Relaxed surfaces of Ba3ZrTi2O9 (P63/mmc)

Miller indices refer to the conventional cell with roughly a = 5.8 Å, c = 14.3 Å. A slab's termination, or an adsorbate's site, needn't be the most stable one. Unless it was free, the lattice is the bulk crystal's, which may come from another functional.

A (10-10) slab (18 Ba, 54 O, 12 Ti and 6 Zr atoms), relaxed in r2SCAN with the first 44 atoms held:
90
Lattice="5.8269 0 0 0 14.2683 0 0 0 31.6865" pbc="T T F"
O 1.295 10.701 12.76
O 4.532 10.701 12.76
O 1.618 3.567 12.946
O 4.209 3.567 12.946
Ti 2.913 2.218 13.694
Ti 2.913 4.916 13.694
O 0 8.342 13.661
Ba 2.913 8.599 13.694
Ba 2.913 12.804 13.694
O 0 13.06 13.661
O 1.485 1.208 14.519
O 4.342 1.208 14.519
O 1.485 5.926 14.519
O 4.342 5.926 14.519
O 2.913 3.567 15.189
Zr 0 0 15.376
Ba 0 3.567 15.376
Zr 0 7.134 15.376
Ba 0 10.701 15.376
O 2.913 10.701 15.563
O 1.485 8.342 16.233
O 4.342 8.342 16.233
O 1.485 13.06 16.233
O 4.342 13.06 16.233
O 0 1.208 17.091
Ba 2.913 1.465 17.058
Ba 2.913 5.669 17.058
O 0 5.926 17.091
Ti 2.913 9.352 17.058
Ti 2.913 12.05 17.058
O 1.618 10.701 17.806
O 4.209 10.701 17.806
O 1.295 3.567 17.992
O 4.532 3.567 17.992
Ti 0 2.218 18.74
Ti 0 4.916 18.74
O 2.913 8.342 18.708
Ba 0 8.599 18.74
Ba 0 12.804 18.74
O 2.913 13.06 18.708
O 1.428 1.208 19.565
O 4.398 1.208 19.565
O 1.428 5.926 19.565
O 4.398 5.926 19.565
O 1.208 3.567 8.056
O 4.619 3.567 8.056
Ti 0 2.289 8.803
Ti 0 4.845 8.803
O 1.422 1.207 9.521
O 4.405 1.207 9.521
O 1.422 5.927 9.521
O 4.405 5.927 9.521
Ba 2.913 3.567 10.064
O 0 3.567 10.262
Zr 2.913 0.117 10.417
Zr 2.913 7.017 10.417
O 0 10.701 10.559
Ba 2.913 10.701 10.584
O 1.502 8.371 11.169
O 4.325 8.371 11.169
O 1.502 13.032 11.169
O 4.325 13.032 11.169
Ti 0 9.342 11.912
Ti 0 12.06 11.912
O 2.913 1.193 12.046
O 2.913 5.942 12.046
Ba 0 1.42 12.054
Ba 0 5.714 12.054
O 0 3.567 20.305
Ba 2.913 10.701 20.343
Ba 2.913 3.567 20.368
Zr 2.913 0.018 20.455
Zr 2.913 7.116 20.455
O 0 10.701 20.628
O 1.435 8.345 21.275
O 4.391 8.345 21.275
O 1.435 13.058 21.275
O 4.391 13.058 21.275
Ba 0 1.104 22.022
Ba 0 6.03 22.022
O 2.913 1.178 22.12
O 2.913 5.956 22.12
Ti 0 9.367 22.201
Ti 0 12.036 22.201
O 1.348 10.701 22.893
O 4.479 10.701 22.893
O 0 8.167 23.585
Ba 2.913 8.581 23.569
Ba 2.913 12.821 23.569
O 0 13.235 23.585

A (10-10) slab (18 Ba, 54 O, 12 Ti and 6 Zr atoms), relaxed in r2SCAN:
90
Lattice="5.8269 0 0 0 14.2683 0 0 0 30.7522" pbc="T T F"
O 1.225 3.567 8.059
O 4.602 3.567 8.059
Ti 0 2.308 8.792
Ti 0 4.826 8.792
O 2.913 8.596 8.84
O 2.913 12.806 8.84
Ba 0 8.454 8.865
Ba 0 12.949 8.865
O 1.35 1.091 9.384
O 4.477 1.091 9.384
O 1.35 6.043 9.384
O 4.477 6.043 9.384
Ba 2.913 3.567 10.19
Zr 2.913 7.182 10.188
Zr 2.913 14.22 10.188
O 0 3.567 10.262
O 0 10.701 10.353
Ba 2.913 10.701 10.486
O 1.389 8.298 11.243
O 4.437 8.298 11.243
O 1.389 13.104 11.243
O 4.437 13.104 11.243
O 2.913 1.259 11.986
O 2.913 5.875 11.986
Ba 0 1.379 12.063
Ba 0 5.755 12.063
Ti 0 9.331 12.053
Ti 0 12.071 12.053
O 1.293 10.701 12.708
O 4.534 10.701 12.708
O 1.606 3.567 12.948
O 4.221 3.567 12.948
Ti 2.913 2.219 13.626
Ti 2.913 4.915 13.626
O 0 8.393 13.704
Ba 2.913 8.571 13.732
Ba 2.913 12.831 13.732
O 0 13.009 13.704
O 1.485 1.176 14.48
O 4.342 1.176 14.48
O 1.485 5.958 14.48
O 4.342 5.958 14.48
O 2.913 3.567 15.18
Ba 0 3.567 15.314
Zr 0 0 15.376
Zr 0 7.134 15.376
Ba 0 10.701 15.438
O 2.913 10.701 15.572
O 1.485 8.31 16.272
O 4.342 8.31 16.272
O 1.485 13.092 16.272
O 4.342 13.092 16.272
O 0 1.259 17.048
Ba 2.913 1.437 17.02
Ba 2.913 5.697 17.02
O 0 5.875 17.048
Ti 2.913 9.353 17.126
Ti 2.913 12.049 17.126
O 1.606 10.701 17.804
O 4.221 10.701 17.804
O 1.293 3.567 18.044
O 4.534 3.567 18.044
Ti 0 2.197 18.699
Ti 0 4.937 18.699
Ba 0 8.513 18.689
Ba 0 12.89 18.689
O 2.913 8.393 18.766
O 2.913 13.009 18.766
O 1.389 1.164 19.509
O 4.437 1.164 19.509
O 1.389 5.97 19.509
O 4.437 5.97 19.509
Ba 2.913 3.567 20.266
O 0 3.567 20.399
O 0 10.701 20.49
Zr 2.913 0.048 20.564
Zr 2.913 7.086 20.564
Ba 2.913 10.701 20.563
O 1.35 8.225 21.369
O 4.477 8.225 21.369
O 1.35 13.177 21.369
O 4.477 13.177 21.369
Ba 0 1.32 21.888
O 2.913 1.462 21.912
O 2.913 5.672 21.912
Ba 0 5.814 21.888
Ti 0 9.442 21.96
Ti 0 11.96 21.96
O 1.225 10.701 22.693
O 4.602 10.701 22.693

A (10-12) slab (18 Ba, 54 O, 12 Ti and 6 Zr atoms), relaxed in r2SCAN:
90
Lattice="5.8269 0 0 0 17.4769 0 0 0 28.235" pbc="T T F"
O 0 4.298 6.966
Ba 2.913 5.915 7.749
O 2.913 8.336 7.926
Ba 2.913 12.055 8.474
Ti 0 3.766 8.601
O 1.543 16.863 8.738
O 4.284 16.863 8.738
Ba 2.913 1.433 8.898
O 0 1.974 9.114
O 1.312 4.713 9.486
O 4.515 4.713 9.486
Zr 0 17.37 9.738
Zr 2.913 8.759 9.78
O 1.471 10.349 9.786
O 4.356 10.349 9.786
O 1.264 13.017 10.103
O 4.563 13.017 10.103
Ti 0 6.109 10.238
O 1.409 7.274 10.181
O 4.418 7.274 10.181
Ti 0 11.482 10.215
Ba 2.913 15.474 10.45
O 0 15.581 10.958
O 1.493 0.587 11.35
O 4.334 0.587 11.35
Ti 0 13.883 11.479
O 0 5.609 11.987
Ba 2.913 5.601 11.975
O 0 11.533 11.977
Ba 0 2.766 12.085
O 2.913 8.838 12.065
O 2.913 2.877 12.225
Ba 0 8.86 12.239
Ba 2.913 11.609 12.218
Ti 2.913 0.919 12.472
O 1.416 13.961 12.748
O 4.411 13.961 12.748
O 2.913 16.52 13.329
Ba 0 16.776 13.517
Ti 2.913 8.674 13.941
O 1.6 1.546 14.036
O 4.227 1.546 14.036
O 1.48 7.266 13.997
O 4.347 7.266 13.997
Zr 0 5.821 14.118
Zr 2.913 14.559 14.118
O 1.48 4.375 14.238
O 4.347 4.375 14.238
O 1.6 10.095 14.199
O 4.227 10.095 14.199
Ti 2.913 2.968 14.294
Ba 0 12.342 14.718
O 2.913 12.598 14.906
O 1.416 15.157 15.487
O 4.411 15.157 15.487
Ti 2.913 10.723 15.763
Ba 2.913 0.032 16.017
Ba 0 2.782 15.996
O 2.913 8.764 16.01
Ba 0 8.875 16.15
O 2.913 2.803 16.17
O 0 6.032 16.248
O 0 0.108 16.258
Ba 2.913 6.041 16.26
Ti 0 15.235 16.756
O 1.493 11.055 16.885
O 4.334 11.055 16.885
O 0 13.537 17.277
Ba 2.913 13.644 17.785
Ti 0 0.159 18.02
Ti 0 5.533 17.997
O 1.409 4.367 18.054
O 4.418 4.367 18.054
O 1.264 16.101 18.132
O 4.563 16.101 18.132
O 1.471 1.292 18.449
O 4.356 1.292 18.449
Zr 2.913 2.882 18.456
Zr 0 11.748 18.497
O 1.312 6.928 18.749
O 4.515 6.928 18.749
O 0 9.668 19.121
Ba 2.913 10.208 19.337
O 1.543 12.255 19.497
O 4.284 12.255 19.497
Ti 0 7.876 19.634
Ba 2.913 17.064 19.761
O 2.913 3.305 20.309
Ba 2.913 5.726 20.486
O 0 7.343 21.269

A (11-26) slab (36 Ba, 108 O, 24 Ti and 12 Zr atoms), relaxed in r2SCAN with the first 66 atoms held:
180
Lattice="10.0925 0 0 0 22.5646 0 0 0 26.2699" pbc="T T F"
O 2.616 7.77 10.979
Ti 8.41 9.877 11.001
O 2.43 19.052 10.979
Ti 6.728 21.159 11.001
Ba 1.682 10.353 11.585
Ba 3.364 21.635 11.585
O 6.761 3.018 11.813
Ba 0 6.767 11.798
O 4.86 6.767 11.798
O 6.761 10.515 11.783
O 8.378 14.3 11.813
O 0.187 18.049 11.798
Ba 5.046 18.049 11.798
O 8.378 21.798 11.783
Ba 1.682 3.18 12.012
Ba 3.364 14.463 12.012
Ti 8.41 3.657 12.595
O 2.616 5.763 12.617
Ti 6.728 14.939 12.595
O 2.43 17.046 12.617
O 9.235 1.912 12.716
O 4.189 9.365 12.722
O 9.235 9.409 12.686
Zr 5.046 11.279 12.719
O 5.904 13.194 12.716
O 0.857 20.647 12.722
O 5.904 20.691 12.686
Zr 0 22.562 12.719
O 4.189 1.868 12.752
O 7.663 5.513 12.821
Ti 3.364 7.62 12.843
O 0.857 13.15 12.752
O 7.476 16.795 12.821
Ti 1.682 18.902 12.843
Ba 6.728 8.096 13.427
Ba 8.41 19.378 13.427
Ba 5.046 4.51 13.64
O 9.906 4.51 13.64
O 1.715 8.258 13.625
Ba 0 15.792 13.64
O 5.233 15.792 13.64
O 3.332 19.541 13.625
O 1.715 0.761 13.655
O 3.332 12.043 13.655
Ba 6.728 0.923 13.854
Ba 8.41 12.206 13.854
Ti 3.364 1.4 14.438
Ti 1.682 12.682 14.438
O 7.663 3.506 14.459
O 4.189 7.152 14.529
O 7.476 14.789 14.459
O 0.857 18.434 14.529
O 9.235 7.108 14.564
Zr 0 9.022 14.561
O 0.857 10.937 14.559
O 5.904 10.893 14.594
O 5.904 18.39 14.564
Zr 5.046 20.305 14.561
O 4.189 22.219 14.559
O 9.235 22.175 14.594
O 2.616 3.256 14.664
Ti 8.41 5.363 14.685
O 2.43 14.538 14.664
Ti 6.728 16.645 14.685
Ba 1.682 5.839 15.269
Ba 3.364 17.121 15.269
O 6.926 7.444 8.234
O 8.213 18.726 8.234
Ba 3.445 3.721 8.338
O 8.384 3.824 8.332
Ba 1.602 15.004 8.338
O 6.755 15.106 8.332
O 0.003 0.101 8.401
Ba 0.059 11.241 8.383
O 5.044 11.383 8.401
Ba 4.987 22.523 8.383
Ba 1.821 7.785 8.617
Ba 3.225 19.067 8.617
O 1.076 2.685 8.766
O 9.582 6.517 8.819
O 2.5 10.466 8.756
O 3.97 13.967 8.766
O 5.557 17.799 8.819
O 2.546 21.748 8.756
O 5.717 2.436 8.971
O 9.421 13.718 8.971
Zr 10.025 4.418 9.068
O 4.12 6.332 9.054
Ti 8.347 7.994 9.054
O 7.839 9.926 9.119
Zr 5.114 15.7 9.068
O 0.926 17.614 9.054
Ti 6.792 19.276 9.054
O 7.299 21.208 9.119
Ti 1.477 0.694 9.155
Ti 3.569 11.976 9.155
Ba 8.273 1.493 9.566
Ba 5.22 8.973 9.648
Ba 6.866 12.775 9.566
Ba 9.919 20.255 9.648
Ba 6.672 5.239 9.838
Ba 8.467 16.521 9.838
O 3.335 1.51 9.884
O 1.8 5.261 9.853
O 10.033 9.048 9.935
O 1.712 12.792 9.884
O 3.246 16.543 9.853
O 5.106 20.33 9.935
Ti 3.456 5.949 10.731
Ti 1.59 17.232 10.731
O 4.223 4.155 10.829
O 7.75 7.9 10.799
O 0.823 15.437 10.829
O 7.389 19.182 10.799
O 5.901 0.282 10.9
O 0.916 0.413 10.902
Zr 5.023 2.229 10.873
O 9.337 4.133 10.927
O 9.238 11.564 10.9
O 4.13 11.695 10.902
Zr 0.023 13.512 10.873
O 5.802 15.415 10.927
O 4.888 2.24 15.426
Ba 0.155 2.288 15.36
O 6.816 6.03 15.414
O 0.158 13.522 15.426
Ba 4.891 13.571 15.36
O 8.323 17.312 15.414
O 8.385 9.857 15.565
O 6.754 21.139 15.565
Ba 3.384 9.891 15.662
Ba 1.662 21.173 15.662
Ti 6.7 10.321 16.24
Ti 8.439 21.604 16.24
O 2.676 1.201 16.285
O 2.371 12.484 16.285
O 4.2 4.831 16.355
O 0.757 8.488 16.446
O 5.937 8.712 16.358
O 0.847 16.113 16.355
O 4.289 19.77 16.446
O 9.202 19.994 16.358
O 7.767 1.333 16.53
O 9.232 4.89 16.513
O 7.372 12.615 16.53
O 5.907 16.172 16.513
Zr 4.966 6.686 16.601
Zr 0.081 17.968 16.601
Ti 3.458 2.989 16.657
Ti 1.588 14.271 16.657
Ba 6.618 3.719 17.135
Ba 8.521 15.001 17.135
O 9.988 0.157 17.164
O 5.151 11.439 17.164
O 1.68 3.766 17.317
O 3.366 15.048 17.317
O 3.236 7.584 17.36
O 1.81 18.867 17.36
Ba 4.902 0.046 17.492
Ba 8.196 7.615 17.536
Ba 0.144 11.328 17.492
Ba 6.942 18.897 17.536
Ti 8.664 0.959 18.025
O 4.433 2.528 18.047
O 6.199 6.267 18.026
Ti 1.549 7.92 18.042
Ti 6.475 12.242 18.025
O 0.613 13.81 18.047
O 8.94 17.549 18.026
Ti 3.498 19.202 18.042
O 7.442 10.641 18.138
O 7.697 21.923 18.138
Zr 0.115 4.422 18.151
Zr 4.932 15.704 18.151
O 9.057 2.78 18.633
O 0.475 6.397 18.571
O 6.082 14.062 18.633
O 4.571 17.679 18.571
O 1.336 9.371 18.912
O 3.71 20.653 18.912

A (11-20) slab (24 Ba, 72 O, 16 Ti and 8 Zr atoms), relaxed in r2SCAN:
120
Lattice="10.0925 0 0 0 14.2683 0 0 0 27.5104" pbc="T T F"
O 6.017 1.392 8.25
O 6.017 5.743 8.25
O 4.076 8.526 8.25
O 4.076 12.877 8.25
O 2.391 3.567 8.258
O 7.701 10.701 8.258
Ba 4.984 3.567 9.137
Ba 5.109 10.701 9.137
Zr 5.046 0 9.218
Zr 5.046 7.134 9.218
O 0.175 3.567 9.374
O 9.918 10.701 9.374
O 3.23 1.161 9.482
Ba 8.253 1.473 9.463
Ti 1.787 2.296 9.528
Ti 1.787 4.838 9.528
Ba 8.253 5.661 9.463
O 3.23 5.973 9.482
O 6.863 8.295 9.482
Ba 1.839 8.607 9.463
Ti 8.305 9.43 9.528
Ti 8.305 11.973 9.528
Ba 1.839 12.795 9.463
O 6.863 13.108 9.482
O 0.728 1.154 10.598
O 0.728 5.98 10.598
O 9.365 8.288 10.598
O 9.365 13.114 10.598
O 2.394 3.567 10.813
O 7.699 10.701 10.813
O 7.408 3.567 10.932
O 2.684 10.701 10.932
O 5.858 1.155 11.042
O 5.858 5.979 11.042
O 4.235 8.289 11.042
O 4.235 13.113 11.042
Zr 0 0 12.228
Zr 0 7.134 12.228
O 8.368 1.188 12.253
Ti 6.676 2.216 12.309
Ba 10.005 3.567 12.323
Ti 6.676 4.918 12.309
O 8.368 5.946 12.253
O 1.724 8.322 12.253
Ti 3.416 9.35 12.309
Ba 0.088 10.701 12.323
Ti 3.416 12.052 12.309
O 1.724 13.08 12.253
Ba 3.428 1.369 12.359
O 5.222 3.567 12.376
Ba 3.428 5.765 12.359
Ba 6.664 8.504 12.359
O 4.87 10.701 12.376
Ba 6.664 12.899 12.359
O 7.535 3.567 13.556
O 2.557 10.701 13.556
O 0.88 1.228 13.652
O 0.88 5.906 13.652
O 9.213 8.363 13.652
O 9.213 13.04 13.652
O 5.926 1.228 13.858
O 5.926 5.906 13.858
O 4.167 8.363 13.858
O 4.167 13.04 13.858
O 2.489 3.567 13.954
O 7.604 10.701 13.954
O 0.176 3.567 15.134
O 9.916 10.701 15.134
Ba 8.474 1.369 15.151
Ti 1.63 2.216 15.202
Ba 4.959 3.567 15.187
Ti 1.63 4.918 15.202
Ba 8.474 5.765 15.151
Ba 1.618 8.504 15.151
Ti 8.463 9.35 15.202
Ba 5.134 10.701 15.187
Ti 8.463 12.052 15.202
Ba 1.618 12.899 15.151
Zr 5.046 0 15.282
O 3.322 1.188 15.257
O 3.322 5.946 15.257
Zr 5.046 7.134 15.282
O 6.771 8.322 15.257
O 6.771 13.08 15.257
O 0.811 1.155 16.469
O 0.811 5.979 16.469
O 9.281 8.289 16.469
O 9.281 13.113 16.469
O 2.362 3.567 16.578
O 7.731 10.701 16.578
O 7.44 3.567 16.697
O 2.652 10.701 16.697
O 5.774 1.154 16.912
O 5.774 5.98 16.912
O 4.318 8.288 16.912
O 4.318 13.114 16.912
O 8.276 1.161 18.028
Ba 3.207 1.473 18.047
Ti 6.834 2.296 17.982
Ti 6.834 4.838 17.982
Ba 3.207 5.661 18.047
O 8.276 5.973 18.028
O 1.817 8.295 18.028
Ba 6.886 8.607 18.047
Ti 3.259 9.43 17.982
Ti 3.259 11.973 17.982
Ba 6.886 12.795 18.047
O 1.817 13.108 18.028
O 5.221 3.567 18.136
O 4.871 10.701 18.136
Zr 0 0 18.292
Zr 0 7.134 18.292
Ba 10.03 3.567 18.373
Ba 0.062 10.701 18.373
O 0.97 1.392 19.261
O 7.437 3.567 19.252
O 0.97 5.743 19.261
O 9.122 8.526 19.261
O 2.655 10.701 19.252
O 9.122 12.877 19.261

A (21-30) slab (36 Ba, 108 O, 24 Ti and 12 Zr atoms), relaxed in r2SCAN:
180
Lattice="14.2683 0 0 0 15.4165 0 0 0 28.869" pbc="T T F"
O 3.567 13.385 8.059
O 8.526 11.789 8.388
O 12.877 11.789 8.388
O 1.382 9.825 8.723
O 5.752 9.825 8.723
O 3.567 0.266 8.923
O 10.701 8.218 9.071
Ba 8.407 14.171 9.187
Ba 12.995 14.171 9.187
Ti 2.305 14.273 9.192
Ti 4.829 14.273 9.192
Ba 3.567 11.056 9.356
O 1.148 12.794 9.395
O 5.987 12.794 9.395
Zr 0.014 10.983 9.497
Zr 7.12 10.983 9.497
Ba 10.701 10.979 9.506
O 3.567 3.515 9.958
O 8.297 9.255 10.125
O 13.105 9.255 10.125
O 1.08 15.395 10.143
O 6.054 15.395 10.143
O 8.618 1.683 10.199
O 12.785 1.683 10.199
Ba 1.475 7.886 10.352
Ba 5.659 7.886 10.352
Ti 9.428 7.851 10.42
Ti 11.974 7.851 10.42
O 10.701 6.21 10.54
O 3.567 5.888 10.641
O 3.567 13.804 10.583
O 10.701 13.72 10.717
Ti 2.297 4.338 11.083
Ti 4.838 4.338 11.083
Ba 8.694 4.3 11.063
Ba 12.709 4.3 11.063
O 8.284 12.151 11.132
O 13.118 12.151 11.132
O 1.141 2.898 11.255
O 5.993 2.898 11.255
Ba 3.567 1.146 11.422
Zr 7.21 1.157 11.417
Zr 14.192 1.157 11.417
O 1.152 10.536 11.445
O 5.982 10.536 11.445
O 8.288 6.968 11.648
O 13.115 6.968 11.648
O 10.701 8.656 11.587
O 3.567 8.996 11.632
Ba 10.701 1.004 11.749
O 8.299 14.807 11.944
O 13.103 14.807 11.944
O 1.165 5.56 11.96
O 5.969 5.56 11.96
Ba 1.348 13.186 12.243
Ba 5.786 13.186 12.243
Ti 9.343 13.194 12.232
Ti 12.06 13.194 12.232
O 3.567 3.959 12.454
O 10.701 11.759 12.509
O 10.701 3.726 12.601
O 3.567 11.403 12.663
Ti 2.218 9.971 12.843
Ti 4.917 9.971 12.843
Ba 8.506 10.004 12.896
Ba 12.897 10.004 12.896
O 8.27 2.207 12.99
O 13.133 2.207 12.99
O 1.266 0.517 13.12
O 5.868 0.517 13.12
O 1.178 8.296 13.096
O 5.956 8.296 13.096
O 10.701 14.215 13.337
Zr 7.136 6.6 13.411
Zr 14.266 6.6 13.411
Ba 10.701 6.537 13.537
Ba 3.567 6.693 13.497
O 3.567 14.391 13.701
O 8.316 4.897 13.757
O 13.086 4.897 13.757
O 8.368 12.696 13.9
O 13.035 12.696 13.9
Ba 1.33 3.27 14.191
Ba 5.804 3.27 14.191
Ti 9.336 3.257 14.207
Ti 12.067 3.257 14.207
O 3.567 9.337 14.23
O 1.234 10.988 14.238
O 5.9 10.988 14.238
O 3.567 1.469 14.446
O 10.701 1.834 14.423
O 8.368 7.732 14.631
O 13.034 7.732 14.631
O 10.701 9.384 14.639
Ti 2.202 0.046 14.662
Ti 4.932 0.046 14.662
Ba 8.465 0.033 14.678
Ba 12.938 0.033 14.678
O 1.233 6.024 14.969
O 5.901 6.024 14.969
O 1.182 13.823 15.112
O 5.952 13.823 15.112
O 10.701 4.329 15.168
Ba 3.567 12.183 15.332
Ba 10.701 12.027 15.372
O 3.567 4.505 15.532
Zr 0.002 12.12 15.458
Zr 7.132 12.12 15.458
O 8.4 2.787 15.749
O 13.002 2.787 15.749
O 8.312 10.424 15.773
O 13.09 10.424 15.773
O 1.136 1.097 15.879
O 5.999 1.097 15.879
Ba 1.372 8.716 15.973
Ba 5.763 8.716 15.973
Ti 9.352 8.749 16.027
Ti 12.051 8.749 16.027
O 10.701 7.317 16.206
O 3.567 14.994 16.268
O 3.567 6.961 16.36
O 10.701 14.761 16.415
Ti 2.209 5.526 16.637
Ti 4.926 5.526 16.637
Ba 8.482 5.534 16.626
Ba 12.92 5.534 16.626
O 1.165 3.913 16.925
O 5.969 3.913 16.925
O 8.3 13.16 16.909
O 13.103 13.16 16.909
Ba 3.567 2.299 17.12
O 10.701 9.724 17.237
O 1.154 11.752 17.221
O 5.981 11.752 17.221
O 3.567 10.064 17.282
Ba 10.701 2.158 17.447
O 8.286 8.184 17.424
O 13.116 8.184 17.424
Zr 0.076 2.147 17.452
Zr 7.058 2.147 17.452
O 8.275 0.406 17.614
O 13.127 0.406 17.614
O 1.15 6.569 17.737
O 5.984 6.569 17.737
Ba 1.56 14.42 17.807
Ba 5.575 14.42 17.807
Ti 9.431 14.382 17.786
Ti 11.972 14.382 17.786
O 3.567 5 18.152
O 10.701 12.832 18.228
O 10.701 4.916 18.286
O 3.567 12.51 18.329
Ti 2.294 10.869 18.449
Ti 4.84 10.869 18.449
Ba 8.609 10.834 18.517
Ba 12.793 10.834 18.517
O 1.484 1.621 18.67
O 5.651 1.621 18.67
O 8.214 3.325 18.726
O 13.189 3.325 18.726
O 1.163 9.465 18.744
O 5.971 9.465 18.744
O 10.701 15.205 18.911
Ba 3.567 7.741 19.363
Zr 7.148 7.738 19.372
Zr 14.254 7.738 19.372
O 8.282 5.927 19.474
O 13.121 5.927 19.474
Ba 10.701 7.664 19.513
Ti 9.44 4.447 19.677
Ti 11.963 4.447 19.677
Ba 1.273 4.549 19.682
Ba 5.861 4.549 19.682
O 3.567 10.502 19.798
O 10.701 3.038 19.946
O 8.516 8.895 20.146
O 12.887 8.895 20.146
O 1.391 6.931 20.481
O 5.743 6.931 20.481
O 10.701 5.335 20.81

A (10-11) slab (18 Ba, 54 O, 12 Ti and 6 Zr atoms), relaxed in r2SCAN with the first 39 atoms held:
90
Lattice="5.8269 0 0 2.9135 15.1344 0 0 0 30.0088" pbc="T T F"
Ti 5.827 9.117 12.339
O 2.913 0.06 12.506
O 4.532 7.596 12.594
O 7.122 7.596 12.594
O 1.485 2.507 12.66
O 4.342 2.507 12.66
O 5.827 5.072 12.657
Ba 2.913 15.132 12.682
Ba 2.913 5.302 12.774
O 2.913 12.337 13.512
Ba 5.827 12.589 13.567
Zr 5.827 3.361 13.871
Ba 2.913 9.267 14.176
O 5.827 9.519 14.23
Ba 2.913 1.419 14.969
O 5.827 1.65 15.085
O 1.485 4.214 15.082
O 4.342 4.214 15.082
Ba 5.827 6.724 15.061
O 4.209 14.26 15.149
O 7.445 14.26 15.149
O 2.913 6.662 15.236
Ti 2.913 12.739 15.404
O 4.342 11.512 15.845
O 7.312 11.512 15.845
Ti 2.913 4.891 16.197
Zr 5.827 10.087 16.25
Ti 5.827 0.148 16.303
O 4.342 8.662 16.655
O 7.312 8.662 16.655
Ti 2.913 7.435 17.096
O 2.913 13.512 17.263
O 1.428 0.825 17.417
O 4.398 0.825 17.417
O 2.913 3.389 17.415
O 1.618 5.914 17.351
O 4.209 5.914 17.351
Ba 5.827 13.45 17.439
Ba 5.827 3.62 17.531
Ba 5.827 6.121 7.873
O 2.913 6.74 8.036
O 1.455 3.953 8.101
O 4.372 3.953 8.101
Ba 2.913 1.839 8.158
O 5.827 13.91 8.761
Zr 2.913 5.007 8.99
Ba 2.913 14.013 9.006
O 2.913 11.301 9.483
Ba 5.827 11.168 9.63
O 1.591 0.78 10.279
O 4.236 0.78 10.279
Ba 5.827 3.243 10.293
Ba 2.913 8.274 10.304
O 2.913 3.275 10.431
O 1.396 5.861 10.353
O 4.43 5.861 10.353
O 5.827 8.39 10.42
Ti 5.827 14.447 10.535
O 4.4 13.185 11.072
O 7.254 13.185 11.072
Ti 5.827 6.568 11.389
Zr 2.913 11.721 11.475
Ti 2.913 1.842 11.606
O 4.422 10.355 11.888
O 7.231 10.355 11.888
O 5.827 10.638 18.319
Ba 2.913 10.971 18.39
Zr 2.913 1.733 18.715
Ba 5.827 7.625 18.879
O 2.913 7.801 19.037
Ba 2.913 14.994 19.581
O 4.494 12.767 19.719
O 7.16 12.767 19.719
O 1.36 2.546 19.797
O 4.467 2.546 19.797
O 5.827 5.099 19.924
Ba 2.913 4.98 20.027
O 2.913 0.086 20.064
Ti 5.827 10.808 20.323
O 4.369 9.764 20.549
O 7.284 9.764 20.549
Ti 5.827 13.418 20.688
Ti 5.827 3.429 20.882
Zr 2.913 8.338 20.929
O 1.426 7.018 21.434
O 4.401 7.018 21.434
Ti 5.827 5.818 21.739
O 5.827 11.966 21.814
O 1.219 4.322 21.982
O 4.608 4.322 21.982

A (11-22) slab (24 Ba, 72 O, 16 Ti and 8 Zr atoms), relaxed in r2SCAN:
120
Lattice="10.0925 0 0 0 15.4122 0 0 0 26.5888" pbc="T T F"
O 4.442 11.158 7.454
Ba 10.042 9.753 8.102
O 1.487 12.09 8.337
O 9.411 7.113 8.469
Ti 1.93 3.291 8.602
Ti 3.125 11.168 8.579
O 5.804 14.572 8.555
O 4.145 7.133 8.684
Ba 6.507 12.06 8.73
O 0.881 14.966 8.684
O 3.227 4.458 8.751
Ba 8.206 4.314 8.934
O 2.424 9.575 9.079
O 2.473 1.875 9.343
O 7.659 9.241 9.282
Zr 0.14 13.344 9.336
O 7.562 1.538 9.447
Zr 4.941 5.589 9.428
O 6.817 6.444 9.632
O 0.611 3.85 9.669
O 8.361 14.174 9.743
Ba 3.391 14.817 9.726
Ba 1.737 7.002 9.8
Ti 8.387 7.554 9.866
O 9.166 11.44 9.869
Ti 6.75 15.208 9.874
O 5.954 3.785 10.099
O 4.035 11.765 10.116
Ba 5.073 8.815 10.477
Ba 9.995 1.052 10.645
O 9.886 8.85 10.586
O 5.288 1.049 10.69
Ti 6.723 2.219 11.028
O 9.213 6.081 11.032
Ti 8.357 10.056 11.035
O 4.284 5.927 11.242
O 0.929 13.561 11.158
O 5.96 13.806 11.158
O 6.68 11.017 11.31
O 8.404 3.33 11.414
Ba 3.537 3.111 11.53
Ba 1.596 10.797 11.47
O 7.593 8.411 11.737
O 7.555 0.698 11.922
Zr 10.023 4.443 11.934
Zr 5.072 12.18 11.948
O 2.646 8.179 12.047
O 2.53 0.51 12.13
O 1.751 5.479 12.283
Ba 6.762 5.749 12.514
O 3.385 13.256 12.549
Ba 8.387 13.496 12.52
O 0.956 2.732 12.683
O 9.178 10.606 12.738
O 4.148 10.42 12.759
O 5.863 2.817 12.85
Ti 3.309 6.429 12.924
Ti 1.704 14.109 12.916
O 0.239 15.407 13.226
Ba 9.99 7.713 13.258
Ba 5.149 15.401 13.331
O 4.807 7.707 13.363
Ti 1.737 1.273 13.665
O 9.276 4.884 13.739
Ti 3.342 9.005 13.673
O 0.898 12.694 13.83
O 4.091 4.97 13.906
O 5.96 12.508 13.851
O 1.662 9.858 14.04
Ba 8.377 1.953 14.074
Ba 6.752 9.618 14.069
O 3.296 2.223 14.306
O 2.516 7.191 14.459
O 2.401 14.935 14.541
Zr 10.067 10.934 14.641
Zr 5.116 3.258 14.654
O 7.583 7.004 14.667
O 7.545 14.704 14.851
Ba 1.509 4.591 15.058
Ba 3.451 12.317 15.119
O 6.735 4.372 15.175
O 0.762 1.775 15.347
O 8.459 12.097 15.279
O 9.179 9.308 15.431
O 4.118 9.553 15.43
O 5.925 1.621 15.557
Ti 8.416 5.483 15.561
Ti 6.782 13.058 15.554
Ba 5.144 6.65 15.944
O 9.851 6.653 15.899
O 5.252 14.264 16.002
Ba 10.066 14.299 16.112
O 9.185 3.917 16.489
O 1.011 11.35 16.472
Ti 6.751 0.147 16.723
Ti 8.388 7.906 16.715
O 5.973 11.675 16.719
Ba 3.309 0.7 16.788
O 6.777 8.94 16.846
O 4.436 3.852 16.92
Ba 1.655 8.297 16.863
O 8.321 1.258 16.957
O 7.576 6.164 17.142
Zr 0.106 2.113 17.16
O 2.574 5.827 17.245
Zr 4.907 9.77 17.253
O 7.479 13.873 17.306
O 2.623 13.539 17.51
Ba 6.932 3.388 17.654
O 1.819 3.244 17.838
O 0.901 0.569 17.905
O 4.165 8.148 17.905
Ba 8.632 11.054 17.859
Ti 3.116 4.411 17.987
O 9.334 8.543 18.034
Ti 1.921 11.946 18.01
O 5.728 0.589 18.12
O 3.559 11.024 18.252
Ba 5.097 13.362 18.486
O 0.605 11.956 19.135
